Relaxed structures from a DFT study of interstitial H near the interface of amorphous HfO2 on amorphous In2O3

They can include metastable forms and reference structures, such as a clean host or a free molecule. Learned potentials proposed many of the starting structures, and made any amorphous part.

A periodic cell (HHf40In52O158, charge +1), relaxed in r2SCAN:
251
Lattice="11 0 0 0 11 0 0 0 26.2338" pbc="T T T"
Hf 7.517 8.307 0.005
O 10.895 4.419 0.053
O 10.952 9.426 0.081
Hf 5.378 5.569 0.256
O 9.447 7.121 0.263
O 5.794 9.572 0.309
O 1.052 0.809 0.545
In 9.784 0.143 0.593
O 3.703 6.542 0.553
O 7.7 0.851 0.73
In 1.688 5.677 0.803
O 2.627 3.669 0.943
O 2.759 9.674 1.145
In 5.694 0.429 1.405
In 0.691 2.813 1.375
In 4.3 8.337 1.485
O 8.58 9.332 1.539
O 3.735 1.302 1.584
O 6.35 7.327 1.58
O 9.855 1.894 1.866
In 10.621 8.35 1.937
In 7.922 2.858 2.045
O 5.427 4.727 2.058
O 1.347 7.214 2.272
In 2.093 0.134 2.47
O 6.051 2.113 2.618
O 0.753 4.613 2.588
In 4.127 3.128 2.664
O 8.277 4.824 2.783
O 0.159 10.175 3.134
O 5.624 10.226 3.232
O 1.313 1.911 3.289
In 7.467 9.157 3.268
In 6.547 5.954 3.352
O 4.154 7.618 3.465
In 10.124 5.386 3.663
O 9.745 7.499 3.667
In 10.208 1.361 3.895
In 2.357 6.557 3.954
O 8.179 2.008 4.073
O 3.335 4.568 4.145
O 7 7.611 4.502
O 2.67 10.559 4.524
In 6.31 0.969 4.56
O 4.29 2.069 4.605
In 1.44 3.611 4.557
O 10.312 3.386 4.683
In 4.294 9.134 4.906
O 7.934 10.415 4.879
In 0.803 9.647 5.133
O 0.866 5.602 5.206
O 6.38 5.004 5.316
O 2.227 8.06 5.49
In 8.282 3.553 5.561
In 8.873 7.581 5.608
O 10.68 0.502 5.711
O 9.088 5.52 5.685
In 4.737 3.777 5.763
In 3.167 0.95 6.112
O 6.647 2.405 6.211
O 5.096 10.784 6.154
O 1.774 2.641 6.395
O 10.339 8.897 6.479
O 4.675 8.019 6.707
In 8.963 10.558 6.659
In 10.71 5.046 6.973
In 6.084 6.36 7.063
O 4.207 5.301 7.178
In 2.801 6.953 7.225
O 7.582 7.939 7.195
O 4.171 2.418 7.428
O 9.623 3.158 7.396
In 0.298 1.636 7.516
O 1.862 10.94 7.58
In 5.949 1.41 7.869
O 1.599 5.191 7.969
In 5.768 9.37 7.984
O 7.39 10.818 8.064
O 10.098 6.523 8.32
O 10.102 0.138 8.394
In 2.91 3.686 8.486
O 7.299 5.159 8.551
In 0.336 9.322 8.618
O 1.724 7.8 8.742
O 4.676 10.995 8.998
In 8.264 7.18 9.096
O 5.96 7.621 9.126
O 1.505 2.218 9.323
In 8.7 3.505 9.327
In 2.639 0.391 9.597
O 6.599 2.402 9.601
In 0.714 6.072 9.704
O 9.538 8.888 9.703
O 10.506 4.338 9.881
In 8.604 10.829 10.003
O 4.021 4.291 10.096
In 6.03 4.508 10.136
O 1.319 10.054 10.474
O 9.328 1.82 10.619
O 6.658 10.008 10.765
In 5.572 0.824 10.877
In 0.363 2.895 11.082
O 7.928 7.307 11.192
O 3.583 7.439 11.243
In 5.691 7.998 11.179
O 3.596 1.169 11.331
O 7.849 4.268 11.263
O 0.458 7.167 11.44
O 1.667 4.758 11.494
O 5.745 5.885 11.725
In 9.691 8.276 11.823
In 2.005 8.615 11.837
In 3.663 5.42 11.947
O 9.027 10.29 12.069
In 8.289 2.594 12.42
O 6.755 1.173 12.497
O 0.969 1.601 12.723
In 7.686 5.849 12.732
O 10.244 3.69 12.847
In 0.239 5.521 12.941
In 3.051 2.239 13.066
O 4.474 3.7 13.089
O 5.85 8.688 13.188
In 10.528 0.006 13.29
O 0.22 9.051 13.295
In 7.218 10.256 13.255
O 9.515 6.787 13.407
O 3.131 9.058 13.546
O 9.295 1.571 14.004
O 7.228 3.49 14.155
O 1.629 3.92 14.2
O 3.994 6.081 14.151
O 3.676 0.998 14.608
Hf 0.144 2.654 14.6
O 6.73 6.023 14.564
O 0.801 6.426 14.743
Hf 4.542 8.089 14.715
O 8.755 9.273 14.698
Hf 5.42 4.319 14.787
In 2.266 10.411 14.833
O 0.527 0.539 15.121
Hf 10.464 8.029 15.128
O 6.926 0.351 15.156
Hf 2.456 5.502 15.516
Hf 7.967 2.209 15.607
O 9.713 3.649 15.638
O 1.225 8.811 15.738
O 6.193 8.416 15.846
O 3.62 3.848 15.914
O 3.891 9.741 16.081
Hf 4.957 0.607 16.198
O 5.933 2.602 16.248
O 9.264 6.542 16.27
O 3.372 7.172 16.331
Hf 7.179 6.832 16.432
Hf 8.11 10.069 16.498
O 9.165 0.831 16.589
O 0.919 2.435 16.597
O 5.734 5.354 16.696
O 10.081 9.383 16.919
Hf 9.431 4.742 17.284
Hf 0.124 0.735 17.385
O 1.777 5.049 17.369
Hf 2.305 8.498 17.402
O 8.075 3.235 17.463
O 6.279 10.696 17.488
O 3.701 1.154 17.631
Hf 2.605 3.105 17.635
O 7.853 8.352 17.779
O 1.574 10.394 17.867
Hf 6.275 3.985 17.99
O 0.689 7.471 18.155
O 7.68 5.616 18.25
O 4.439 3.425 18.541
O 10.643 4.428 18.779
Hf 9.945 8.596 18.816
O 8.511 10.352 18.839
O 1.537 1.641 18.941
O 10.123 1.508 19.039
Hf 6.602 9.644 19.135
O 3.195 8.992 19.244
Hf 2.96 0.115 19.369
Hf 1.247 5.797 19.367
O 5.858 7.809 19.447
O 2.17 3.861 19.627
O 3.189 6.236 19.594
O 9.113 7.146 19.925
O 5 10.696 19.9
Hf 0.281 2.886 20.112
O 6.176 4.45 20.084
Hf 7.186 6.383 20.214
O 10.552 9.841 20.26
Hf 8.986 0.558 20.434
Hf 4.144 3.612 20.511
O 7.251 1.747 20.587
Hf 4.051 7.617 20.571
O 0.589 7.369 20.694
O 3.708 1.65 20.799
O 7.209 10.2 21.087
O 0.315 4.875 21.171
O 1.988 10.676 21.215
O 9.626 2.46 21.34
O 8.43 5.14 21.359
Hf 5.668 0.722 21.53
O 5.526 6.606 21.617
Hf 7.505 3.432 21.825
Hf 0.905 9.037 21.764
O 1.157 2.4 21.939
Hf 9.949 6.493 21.858
O 3.285 4.689 21.95
O 7.789 7.656 21.987
O 5.439 2.804 22.137
O 2.844 7.962 22.153
O 9.38 0.069 22.374
O 10.07 8.481 22.651
O 4.315 10.824 22.727
Hf 2.522 1.01 22.791
Hf 8.128 9.53 22.922
Hf 1.386 4.412 22.961
Hf 10.281 1.748 23.294
O 6.543 4.679 23.28
O 0.597 6.374 23.263
Hf 6.65 6.68 23.401
O 6.805 0.205 23.532
O 8.26 2.666 23.476
Hf 4.493 4.353 23.605
O 0.867 0.51 23.798
O 3.07 2.764 23.77
O 9.08 6.322 23.883
O 1.201 8.937 23.899
O 10.968 3.518 24.022
Hf 2.687 7.246 24.143
O 6.431 8.668 24.123
O 4.732 6.363 24.197
O 2.591 5.18 24.411
Hf 5.069 10.306 24.566
Hf 10.513 7.83 24.711
O 3.188 0.404 24.864
O 8.804 9.133 24.851
O 9.396 1.094 25.026
O 3.571 8.892 24.974
Hf 7.466 1.763 25.104
H 0.039 4.023 25.341
O 5.496 1.144 25.545
O 4.939 3.872 25.54
O 7.025 6.389 25.537
Hf 1.806 10.1 25.561
In 8.934 5.182 25.696
O 1.249 7.198 25.668
In 3.527 2.242 25.853
O 7.798 3.53 26.203

A periodic cell (HHf40In52O158, charge +1), relaxed in r2SCAN:
251
Lattice="11 0 0 0 11 0 0 0 26.2338" pbc="T T T"
O 10.897 9.47 0.025
O 0.003 4.414 0.107
Hf 7.739 8.11 0.227
Hf 5.558 5.483 0.326
O 9.54 7.158 0.308
O 5.834 9.461 0.261
In 9.83 0.208 0.631
O 1.057 0.822 0.576
O 3.869 6.454 0.55
O 7.728 0.828 0.716
In 1.815 5.688 0.692
O 2.681 3.664 0.968
O 2.787 9.659 1.126
In 5.722 0.334 1.393
In 4.339 8.296 1.432
In 0.758 2.849 1.461
O 3.766 1.274 1.592
O 6.47 7.182 1.63
O 8.659 9.343 1.676
O 9.879 1.97 1.89
In 10.71 8.334 1.93
In 7.915 2.883 2.059
O 5.563 4.61 2.108
O 1.489 7.231 2.153
In 2.126 0.127 2.469
O 6.096 2.009 2.623
In 4.186 3.068 2.689
O 0.869 4.682 2.705
O 8.258 4.756 2.989
O 0.201 10.177 3.087
O 5.627 10.172 3.234
O 1.358 1.919 3.322
In 6.513 5.944 3.447
O 4.255 7.533 3.42
In 7.499 9.195 3.356
In 10.141 5.359 3.662
In 2.392 6.489 3.849
O 9.995 7.474 3.761
In 10.25 1.419 3.929
O 8.222 2.022 4.095
O 3.432 4.528 4.129
O 7.145 7.587 4.512
O 2.683 10.559 4.512
In 6.325 0.959 4.577
O 4.329 2.028 4.634
In 1.533 3.614 4.626
O 10.406 3.423 4.748
In 4.258 9.075 4.877
O 7.91 10.461 4.939
In 0.793 9.61 5.075
O 2.244 8.062 5.34
O 6.392 5.012 5.4
In 8.278 3.578 5.545
O 1.172 5.597 5.453
O 10.698 0.474 5.703
O 9.188 5.492 5.69
In 8.947 7.531 5.673
In 4.771 3.732 5.806
In 3.186 0.893 6.134
O 6.662 2.393 6.225
O 5.096 10.719 6.164
O 1.81 2.58 6.423
O 10.363 8.899 6.489
O 4.625 7.941 6.662
In 8.979 10.55 6.686
In 10.734 4.946 7.018
In 2.631 6.774 7.032
In 6.018 6.346 7.145
O 4.158 5.224 7.202
O 7.576 7.908 7.2
O 9.609 3.102 7.408
In 0.318 1.595 7.53
O 4.193 2.356 7.457
O 1.872 10.903 7.597
In 5.98 1.374 7.886
In 5.725 9.336 7.915
O 1.568 5.064 8.076
O 7.391 10.775 8.087
O 10.08 6.481 8.296
O 10.114 0.114 8.407
In 2.942 3.625 8.529
O 7.277 5.142 8.577
O 1.696 7.718 8.611
In 0.359 9.283 8.598
O 4.691 10.956 9.012
In 8.264 7.164 9.094
O 5.938 7.625 9.119
O 1.501 2.173 9.348
In 8.684 3.479 9.334
In 2.65 0.35 9.602
O 6.612 2.38 9.613
In 0.7 6.065 9.707
O 9.549 8.864 9.697
O 10.467 4.337 9.912
In 8.608 10.805 10.006
O 4.032 4.222 10.151
In 6.03 4.484 10.171
O 1.336 9.994 10.451
O 9.321 1.803 10.63
O 6.663 9.996 10.835
In 5.569 0.807 10.881
In 0.347 2.883 11.081
O 7.918 7.298 11.188
In 5.676 7.992 11.175
O 3.591 1.137 11.337
O 7.84 4.263 11.282
O 3.567 7.428 11.252
O 0.453 7.154 11.442
O 1.657 4.738 11.508
O 5.732 5.884 11.737
In 9.684 8.268 11.815
In 1.993 8.601 11.861
In 3.648 5.415 11.952
O 9.028 10.285 12.066
In 8.277 2.588 12.423
O 6.731 1.186 12.509
O 0.958 1.597 12.735
In 7.673 5.852 12.742
O 10.23 3.684 12.854
In 0.226 5.513 12.943
In 3.038 2.237 13.044
O 4.45 3.702 13.105
O 5.835 8.669 13.195
In 7.195 10.252 13.229
In 10.498 0.001 13.315
O 0.209 9.051 13.29
O 9.502 6.79 13.408
O 3.123 9.073 13.551
O 9.274 1.575 14.011
O 7.209 3.508 14.157
O 1.601 3.941 14.214
O 3.979 6.087 14.157
O 3.655 1.015 14.604
Hf 0.126 2.664 14.599
O 6.713 6.039 14.574
O 0.787 6.446 14.737
Hf 4.528 8.096 14.715
O 8.743 9.292 14.684
Hf 5.398 4.334 14.791
In 2.248 10.434 14.822
O 6.899 0.361 15.147
O 0.506 0.553 15.133
Hf 10.446 8.036 15.123
Hf 2.434 5.516 15.516
Hf 7.941 2.22 15.601
O 9.691 3.658 15.636
O 1.203 8.837 15.724
O 3.595 3.863 15.925
O 6.172 8.437 15.853
O 3.862 9.76 16.086
Hf 4.933 0.626 16.191
O 5.906 2.616 16.248
O 9.241 6.553 16.268
O 3.349 7.186 16.331
Hf 7.155 6.848 16.438
Hf 8.087 10.084 16.482
O 9.139 0.848 16.587
O 0.895 2.454 16.603
O 5.705 5.368 16.7
O 10.062 9.408 16.909
Hf 9.405 4.753 17.277
Hf 0.09 0.759 17.386
O 1.746 5.067 17.368
Hf 2.287 8.531 17.38
O 8.049 3.246 17.459
O 6.255 10.723 17.48
O 3.671 1.177 17.628
Hf 2.578 3.126 17.635
O 7.849 8.378 17.764
O 1.532 10.42 17.877
Hf 6.25 3.994 17.986
O 0.669 7.496 18.132
O 7.653 5.625 18.243
O 4.411 3.448 18.55
O 10.616 4.449 18.779
Hf 9.929 8.625 18.803
O 8.487 10.384 18.824
O 10.086 1.55 19.042
O 1.503 1.67 18.953
Hf 6.581 9.669 19.118
O 3.183 9.037 19.207
Hf 1.221 5.828 19.347
Hf 2.931 0.149 19.361
O 5.846 7.832 19.39
O 2.14 3.889 19.631
O 3.159 6.267 19.578
O 9.081 7.174 19.893
O 4.976 10.722 19.904
Hf 0.246 2.921 20.115
O 6.162 4.446 20.088
Hf 7.156 6.391 20.203
O 10.506 9.884 20.263
Hf 8.96 0.577 20.427
Hf 4.112 3.656 20.513
Hf 4.032 7.665 20.523
O 7.227 1.782 20.606
O 0.535 7.415 20.658
O 3.682 1.693 20.795
O 7.195 10.226 21.067
O 0.296 4.907 21.165
O 1.953 10.723 21.212
O 8.443 5.12 21.293
O 9.591 2.473 21.363
Hf 5.64 0.76 21.524
O 5.489 6.624 21.521
Hf 7.471 3.474 21.824
Hf 9.918 6.533 21.807
Hf 0.869 9.078 21.751
O 1.109 2.446 21.976
O 3.226 4.715 21.968
O 7.809 7.588 21.978
O 2.801 8.035 22.079
O 5.402 2.842 22.153
O 9.341 0.103 22.385
O 10.029 8.502 22.653
O 4.291 10.905 22.735
Hf 2.509 1.041 22.799
Hf 8.072 9.527 22.881
Hf 1.358 4.442 22.952
O 6.499 4.767 23.224
O 0.647 6.428 23.213
Hf 10.279 1.732 23.27
Hf 6.497 6.794 23.372
O 6.828 0.316 23.528
O 8.265 2.868 23.588
Hf 4.461 4.376 23.615
O 6.179 8.819 23.647
O 0.843 0.548 23.795
O 3.028 2.791 23.794
O 9.186 6.267 23.861
O 1.163 8.976 23.866
O 10.804 3.628 23.986
O 4.588 6.413 24.009
Hf 2.631 7.267 24.043
O 2.513 5.185 24.473
Hf 5.031 10.269 24.55
Hf 10.487 7.811 24.715
O 8.593 8.971 24.805
O 3.146 0.408 24.863
O 3.531 8.887 24.937
O 9.399 1.11 25.016
In 9.074 4.592 25.025
Hf 7.439 1.683 25.094
O 6.938 6.497 25.423
O 4.96 3.876 25.52
H 0.3 4.042 25.475
O 5.482 1.103 25.582
O 1.272 7.268 25.645
Hf 1.794 10.076 25.565
In 3.549 2.225 25.866
O 7.751 3.538 26.204

A periodic cell (HHf40In52O158, net moment 1 μB), relaxed in r2SCAN:
251
Lattice="11 0 0 0 11 0 0 0 26.2338" pbc="T T T"
O 10.884 9.434 0.021
O 10.984 4.376 0.055
Hf 7.725 8.095 0.237
O 5.812 9.451 0.249
Hf 5.491 5.5 0.322
O 9.516 7.138 0.311
In 9.798 0.172 0.603
O 1.04 0.783 0.554
O 3.801 6.463 0.56
O 7.709 0.782 0.669
In 1.746 5.669 0.806
O 2.673 3.633 0.957
O 2.747 9.624 1.129
In 5.724 0.324 1.389
In 0.73 2.796 1.42
In 4.328 8.297 1.45
O 3.757 1.24 1.585
O 6.438 7.194 1.636
O 8.646 9.351 1.659
O 9.853 1.917 1.86
In 10.687 8.351 1.958
In 7.92 2.889 2.052
O 5.526 4.638 2.103
O 1.418 7.21 2.261
In 2.125 0.101 2.48
O 6.084 2.03 2.573
O 0.795 4.614 2.598
In 4.168 3.068 2.675
O 8.275 4.76 2.972
O 0.203 10.164 3.134
O 5.662 10.178 3.235
O 1.337 1.887 3.299
In 6.553 5.938 3.437
O 4.208 7.582 3.439
In 7.534 9.171 3.378
In 10.165 5.384 3.686
O 9.808 7.497 3.704
In 10.22 1.357 3.904
In 2.398 6.531 3.957
O 8.195 1.995 4.059
O 3.377 4.539 4.143
O 2.71 10.542 4.522
In 6.331 0.965 4.564
O 4.335 2.045 4.611
In 1.476 3.595 4.573
O 7.047 7.603 4.563
O 10.352 3.369 4.693
In 4.324 9.105 4.894
O 7.942 10.455 4.945
In 0.835 9.639 5.147
O 0.907 5.585 5.222
O 6.387 5.004 5.372
In 8.297 3.559 5.525
O 2.259 8.046 5.477
O 10.709 0.49 5.715
O 9.126 5.506 5.712
In 8.931 7.558 5.669
In 4.752 3.762 5.787
In 3.2 0.923 6.127
O 6.675 2.404 6.212
O 5.122 10.76 6.168
O 1.818 2.625 6.402
O 10.377 8.9 6.513
O 4.69 7.995 6.702
In 8.995 10.558 6.702
In 10.733 5.02 6.995
In 6.096 6.359 7.096
O 4.214 5.28 7.214
In 2.808 6.941 7.227
O 7.602 7.953 7.224
O 4.198 2.399 7.444
O 9.644 3.144 7.403
In 0.322 1.637 7.516
O 1.884 10.927 7.591
In 5.988 1.411 7.878
O 1.61 5.182 7.991
In 5.778 9.37 7.962
O 7.413 10.816 8.113
O 10.111 6.532 8.316
O 10.133 0.146 8.422
In 2.938 3.684 8.494
O 7.316 5.174 8.576
In 0.359 9.322 8.627
O 1.748 7.797 8.76
O 4.702 10.994 9.018
In 8.28 7.188 9.114
O 5.963 7.639 9.143
O 1.521 2.222 9.333
In 8.707 3.506 9.322
In 2.657 0.392 9.6
O 6.62 2.416 9.613
In 0.719 6.083 9.708
O 9.555 8.893 9.722
O 10.501 4.358 9.897
In 8.62 10.838 10.016
O 4.036 4.271 10.126
In 6.042 4.519 10.148
O 1.322 10.069 10.492
O 9.342 1.831 10.639
In 5.579 0.846 10.878
O 6.662 10.02 10.858
In 0.366 2.902 11.075
O 7.927 7.323 11.211
In 5.689 8.008 11.19
O 3.599 1.164 11.345
O 7.859 4.289 11.278
O 3.586 7.441 11.258
O 1.67 4.757 11.509
O 0.462 7.17 11.455
O 5.746 5.893 11.743
In 9.694 8.287 11.831
In 2.007 8.621 11.83
In 3.663 5.423 11.946
O 9.03 10.305 12.08
In 8.289 2.611 12.418
O 6.74 1.213 12.514
O 0.967 1.616 12.733
In 7.685 5.862 12.744
O 10.243 3.701 12.857
In 0.238 5.529 12.943
In 3.047 2.248 13.054
O 4.463 3.71 13.106
O 5.838 8.681 13.215
In 7.194 10.269 13.22
In 10.533 0.031 13.272
O 0.206 9.067 13.306
O 9.515 6.797 13.42
O 3.118 9.065 13.549
O 9.284 1.584 14.006
O 7.219 3.518 14.163
O 1.616 3.939 14.215
O 3.987 6.087 14.163
O 3.656 1.011 14.607
Hf 0.131 2.671 14.6
O 6.723 6.042 14.577
O 0.792 6.442 14.749
Hf 4.526 8.095 14.716
O 8.722 9.26 14.704
Hf 5.407 4.338 14.79
In 2.245 10.425 14.817
O 6.903 0.36 15.147
O 0.51 0.554 15.125
Hf 10.446 8.04 15.123
Hf 2.441 5.512 15.517
Hf 7.946 2.218 15.595
O 9.697 3.661 15.639
O 1.206 8.833 15.732
O 3.603 3.857 15.925
O 6.153 8.424 15.878
O 3.859 9.757 16.084
Hf 4.934 0.621 16.189
O 5.91 2.612 16.245
O 9.248 6.553 16.277
O 3.351 7.18 16.338
Hf 7.157 6.846 16.439
Hf 8.091 10.083 16.482
O 9.142 0.847 16.581
O 0.899 2.447 16.602
O 5.708 5.365 16.701
O 10.072 9.422 16.916
Hf 9.406 4.753 17.278
Hf 0.094 0.743 17.374
O 1.753 5.06 17.369
Hf 2.288 8.52 17.386
O 8.052 3.241 17.456
O 6.255 10.715 17.478
O 3.675 1.167 17.628
Hf 2.583 3.117 17.631
O 7.856 8.372 17.763
O 1.538 10.408 17.879
Hf 6.253 3.987 17.982
O 0.667 7.488 18.138
O 7.652 5.619 18.246
O 4.418 3.434 18.546
O 10.621 4.435 18.771
Hf 9.927 8.616 18.803
O 8.483 10.377 18.817
O 1.509 1.657 18.948
O 10.092 1.529 19.031
Hf 6.578 9.654 19.113
O 3.188 9.024 19.211
Hf 1.224 5.816 19.347
Hf 2.934 0.132 19.362
O 5.845 7.817 19.394
O 2.147 3.876 19.623
O 3.155 6.268 19.581
O 9.078 7.166 19.895
O 4.979 10.705 19.904
Hf 0.251 2.903 20.101
O 6.162 4.432 20.088
Hf 7.152 6.379 20.212
O 10.501 9.866 20.268
Hf 8.962 0.559 20.418
Hf 4.121 3.624 20.511
Hf 4.029 7.655 20.541
O 7.227 1.76 20.597
O 0.535 7.402 20.667
O 3.68 1.668 20.796
O 0.3 4.894 21.148
O 7.197 10.199 21.058
O 1.953 10.691 21.206
O 9.596 2.452 21.346
O 8.45 5.1 21.284
Hf 5.65 0.732 21.534
O 5.486 6.616 21.532
Hf 7.472 3.455 21.814
Hf 9.914 6.517 21.812
Hf 0.868 9.055 21.771
O 3.238 4.691 21.947
O 1.118 2.423 21.954
O 7.809 7.564 21.98
O 5.409 2.813 22.147
O 2.794 8.004 22.102
O 9.331 0.083 22.375
O 10.024 8.484 22.661
O 4.283 10.875 22.725
Hf 2.511 1.019 22.79
Hf 1.361 4.422 22.928
Hf 8.067 9.507 22.879
O 6.496 4.75 23.206
O 0.626 6.397 23.218
Hf 10.277 1.709 23.253
Hf 6.506 6.772 23.389
O 6.818 0.295 23.503
O 8.265 2.846 23.568
Hf 4.457 4.358 23.611
O 6.168 8.8 23.633
O 0.836 0.511 23.764
O 3.036 2.763 23.781
O 10.801 3.605 23.939
O 9.157 6.245 23.861
O 1.153 8.931 23.891
O 4.596 6.391 24.039
Hf 2.619 7.231 24.081
O 2.524 5.153 24.429
Hf 5.017 10.242 24.55
Hf 10.473 7.776 24.734
O 8.574 8.947 24.804
O 3.134 0.388 24.853
O 3.519 8.867 24.947
O 9.394 1.088 24.991
In 9.087 4.559 25.022
Hf 7.426 1.667 25.081
H 0.323 4.033 25.43
O 6.913 6.483 25.439
O 4.959 3.868 25.516
O 5.468 1.088 25.556
Hf 1.781 10.065 25.571
O 1.244 7.194 25.669
In 3.553 2.205 25.863
O 7.765 3.495 26.186

A periodic cell (HHf40In52O158, net moment 1 μB), relaxed in r2SCAN:
251
Lattice="11 0 0 0 11 0 0 0 26.2338" pbc="T T T"
O 10.878 9.483 0.011
Hf 7.671 8.133 0.229
O 5.807 9.485 0.223
Hf 5.413 5.581 0.273
O 9.482 7.199 0.307
O 1.042 0.833 0.506
O 3.711 6.523 0.52
In 9.776 0.194 0.633
O 2.474 3.793 0.571
O 10.757 4.629 0.595
O 7.702 0.816 0.697
In 1.56 5.836 0.912
O 2.833 9.81 1.07
In 0.696 2.863 1.233
In 5.702 0.36 1.371
In 4.249 8.337 1.464
O 3.756 1.422 1.572
O 6.358 7.217 1.599
O 8.611 9.36 1.678
O 9.864 1.959 1.841
In 7.932 2.913 2.015
O 5.482 4.655 2.029
In 10.649 8.44 1.967
O 1.52 7.541 2.195
In 2.107 0.219 2.44
O 6.13 2.024 2.611
In 4.26 3.08 2.77
O 8.192 4.81 2.906
O 1.089 4.989 2.89
O 0.147 10.317 3.08
O 1.373 2.086 3.152
O 5.567 10.193 3.191
In 6.427 5.96 3.423
O 4.229 7.531 3.439
In 7.429 9.226 3.358
In 10.091 5.359 3.522
O 10.001 7.474 3.735
In 10.287 1.472 3.877
In 2.326 6.572 3.889
O 8.252 2.086 4.089
O 3.522 4.522 4.178
O 7.143 7.583 4.473
O 2.662 10.634 4.465
In 6.361 1 4.583
O 10.453 3.495 4.626
In 1.582 3.67 4.617
O 4.395 2.008 4.665
In 4.216 9.099 4.884
O 7.881 10.492 4.926
In 0.786 9.691 5.073
O 6.415 5.018 5.388
O 2.225 8.152 5.369
In 8.306 3.612 5.557
O 9.248 5.511 5.635
O 1.333 5.63 5.601
In 8.948 7.542 5.636
O 10.683 0.542 5.685
In 4.796 3.737 5.851
In 3.202 0.899 6.144
O 5.082 10.694 6.17
O 6.702 2.404 6.258
O 1.823 2.572 6.376
O 10.343 8.937 6.461
O 4.617 7.917 6.654
In 8.974 10.589 6.669
In 10.783 5.003 7
In 6.036 6.347 7.14
In 2.657 6.774 7.054
O 7.58 7.902 7.174
O 4.199 5.21 7.277
O 9.659 3.158 7.392
In 0.333 1.623 7.523
O 4.199 2.348 7.481
O 1.867 10.911 7.593
In 5.997 1.379 7.908
In 5.714 9.337 7.896
O 7.394 10.768 8.094
O 1.58 5.045 8.153
O 10.089 6.499 8.296
O 10.117 0.14 8.396
In 2.977 3.635 8.571
O 7.303 5.149 8.588
O 1.698 7.731 8.62
In 0.364 9.302 8.573
O 4.697 10.957 9.03
In 8.27 7.188 9.083
O 5.961 7.643 9.12
In 8.71 3.507 9.329
O 1.508 2.181 9.355
In 2.653 0.354 9.605
O 6.631 2.385 9.632
In 0.694 6.089 9.716
O 9.562 8.877 9.694
O 10.449 4.384 9.992
In 8.619 10.819 9.997
O 4.061 4.176 10.214
In 6.05 4.493 10.174
O 1.327 10.007 10.458
O 9.34 1.818 10.633
In 5.572 0.823 10.891
O 6.666 10.005 10.877
In 0.359 2.892 11.084
O 7.929 7.313 11.189
O 3.578 7.427 11.249
In 5.682 8.005 11.173
O 7.845 4.273 11.307
O 3.589 1.123 11.359
O 1.677 4.727 11.547
O 0.469 7.159 11.463
O 5.741 5.899 11.741
In 9.697 8.276 11.808
In 2.009 8.609 11.842
In 3.663 5.415 11.964
O 9.039 10.291 12.063
In 8.287 2.591 12.425
O 6.734 1.198 12.524
O 0.963 1.597 12.741
In 7.678 5.87 12.739
O 10.239 3.68 12.882
In 0.229 5.51 12.943
In 3.043 2.241 13.049
O 4.466 3.696 13.128
O 5.839 8.657 13.212
In 7.197 10.249 13.209
In 10.522 0.013 13.284
O 0.21 9.055 13.303
O 9.512 6.795 13.411
O 3.123 9.057 13.553
O 9.277 1.562 14.014
O 7.217 3.494 14.179
O 1.616 3.92 14.235
O 3.982 6.079 14.167
O 3.651 1.005 14.61
Hf 0.129 2.655 14.602
O 6.722 6.025 14.58
Hf 4.531 8.084 14.716
O 8.725 9.259 14.689
Hf 5.412 4.318 14.801
O 0.786 6.426 14.751
In 2.246 10.417 14.817
O 6.897 0.344 15.148
O 0.507 0.539 15.135
Hf 10.445 8.028 15.113
Hf 2.439 5.501 15.519
Hf 7.943 2.199 15.604
O 9.694 3.64 15.649
O 1.206 8.819 15.728
O 3.602 3.847 15.936
O 6.163 8.415 15.874
O 3.859 9.746 16.087
Hf 4.934 0.611 16.186
O 5.907 2.596 16.258
O 9.244 6.537 16.274
O 3.354 7.168 16.344
Hf 7.156 6.83 16.441
Hf 8.084 10.063 16.474
O 9.139 0.822 16.585
O 0.896 2.436 16.61
O 5.71 5.352 16.71
O 10.063 9.39 16.904
Hf 9.405 4.739 17.278
Hf 0.093 0.73 17.37
O 1.757 5.053 17.378
Hf 2.288 8.512 17.381
O 8.051 3.228 17.466
O 6.253 10.702 17.477
O 3.673 1.16 17.629
Hf 2.582 3.106 17.627
O 7.849 8.356 17.767
O 1.539 10.4 17.876
Hf 6.255 3.977 17.994
O 0.672 7.477 18.145
O 7.659 5.609 18.252
O 4.411 3.431 18.55
O 10.622 4.43 18.775
Hf 9.918 8.601 18.798
O 8.486 10.359 18.819
O 10.086 1.517 19.024
O 1.507 1.646 18.951
Hf 6.577 9.646 19.11
O 3.181 9.009 19.216
Hf 2.933 0.128 19.358
Hf 1.222 5.808 19.353
O 5.846 7.811 19.41
O 2.138 3.866 19.636
O 3.163 6.231 19.611
O 9.079 7.166 19.912
O 4.976 10.706 19.898
Hf 0.239 2.889 20.09
O 6.153 4.439 20.085
Hf 7.161 6.37 20.219
O 10.509 9.851 20.257
Hf 8.963 0.549 20.419
Hf 4.091 3.653 20.502
Hf 4.028 7.646 20.546
O 7.229 1.753 20.579
O 0.541 7.375 20.675
O 3.674 1.686 20.79
O 7.194 10.194 21.053
O 0.282 4.857 21.166
O 1.943 10.698 21.202
O 9.599 2.446 21.333
O 8.468 5.095 21.277
Hf 5.648 0.736 21.523
O 5.481 6.603 21.539
Hf 7.503 3.441 21.805
Hf 9.927 6.497 21.841
Hf 0.866 9.049 21.752
O 1.09 2.419 21.967
O 3.224 4.709 21.997
O 7.818 7.543 22.009
O 5.414 2.823 22.137
O 2.808 8.021 22.109
O 9.341 0.074 22.373
O 10.028 8.477 22.657
O 4.276 10.875 22.701
Hf 2.51 1.018 22.779
Hf 1.319 4.364 22.929
Hf 8.05 9.519 22.875
O 6.533 4.748 23.19
O 0.717 6.364 23.186
Hf 10.252 1.73 23.278
Hf 6.492 6.776 23.388
O 6.792 0.276 23.496
O 8.26 2.734 23.497
Hf 4.543 4.311 23.552
O 6.142 8.794 23.615
O 3.056 2.772 23.744
O 0.845 0.526 23.795
O 9.249 6.236 23.911
O 1.147 8.953 23.869
O 4.572 6.349 24.04
O 10.832 3.586 24.057
Hf 2.618 7.268 24.086
O 2.519 5.091 24.516
Hf 5.03 10.267 24.535
Hf 10.441 7.844 24.73
O 3.16 0.417 24.821
O 8.549 8.981 24.799
O 3.496 8.891 24.916
O 9.385 1.059 25.001
Hf 7.45 1.714 25.083
In 9.372 4.677 25.298
H 2.485 4.558 25.364
O 6.88 6.53 25.424
O 5.481 1.12 25.549
O 4.96 3.894 25.488
Hf 1.76 10.14 25.525
O 1.206 7.216 25.625
In 3.571 2.228 25.834
O 7.847 3.501 26.136
